Crystal record: PdSnH6 (R-3)

PdSnH6 was built from PdSnF6 (R-3; itself a constructed crystal) by replacing F by H. Relaxed with PBEsol (GPAW) in place of PBEsol (our DFT code), this cell has proportions that differ by 3%, so its geometry is uncertain.

How was it computed?
Structure relaxed by PBEsol in our DFT code. Relaxed separately: the machine-learned potential PET-MAD-S 1.6 and r2SCAN (our DFT code).

Computing times, on virtual CPUs of a shared AMD EPYC server
Method | k-points | One run
PBEsol (our DFT code) | 8×8×8 | 18 s on 1 CPU
r2SCAN (our DFT code) | 8×8×8 | 16 s on 1 CPU
HSE06 (our DFT code) | 8×8×8 | 37 s on 4 CPUs
PET-MAD-S 1.6 | n/a | under 1 s on 1 CPU
PBEsol+DMFT (w2dynamics) | 8×8×8 | not given
One run is the wall time to compute the 8-atom cell from scratch, at fixed geometry with those k-points, plus any analysis of its bands, orbitals and charges, which differs between methods. DMFT's k-points and times are for primitive cells, which can have fewer atoms, and one run covers its bands and all the iterations of its loop.

Where are the atoms?
The crystal is trigonal (R-3). Its primitive cell in POSCAR format:
PdSnH6
1.0
2.5438 1.4687 4.1657
-2.5438 1.4687 4.1657
0 -2.9374 4.1657
H Pd Sn
6 1 1
Direct
0.2045 0.2575 0.7691
0.7955 0.7425 0.2309
0.2575 0.7691 0.2045
0.7425 0.2309 0.7955
0.7691 0.2045 0.2575
0.2309 0.7955 0.7425
0 0 0
0.5 0.5 0.5

What is known of its stability?
At 0 K, PBEsol finds it unstable, with imaginary vibration at the zone centre (down to 67i cm⁻¹), though r2SCAN finds no imaginary vibration at the zone centre. The hybrid HSE06 in our DFT code relaxes the crystal into a higher symmetry, or very nearly so. In PBEsol it is unstable against its elements.

What does the calculation predict?
Formation energy (eV/atom): PBEsol gives 0.156, PET-MAD-S 1.6 gives 0.220, r2SCAN gives 0.214
Volume per atom (Å³): PBEsol gives 11.67, PET-MAD-S 1.6 gives 11.44, r2SCAN gives 11.41
Bulk modulus (GPa): PET-MAD-S 1.6 gives 30, r2SCAN gives 14
Shear modulus (GPa): PET-MAD-S 1.6 gives 17, r2SCAN gives 20
Debye temperature from elasticity (K): PET-MAD-S 1.6 gives 293, r2SCAN gives 317

It has no band gap in PBEsol. In GPAW, PBEsol gives a volume per atom of 10.86 Å³. Local-orbital PBEsol in the program CP2K has no result, as its relaxation didn't settle in 14 steps. Dynamical mean-field theory (PBEsol+DMFT in w2dynamics; U = 5.2 eV and J = 0.7 eV on Pd d) describes the paramagnet at 600 K. Such results depend on U and J. The paramagnet is a Fermi liquid. It has a mass enhancement of 1.0 and no large unscreened d moment.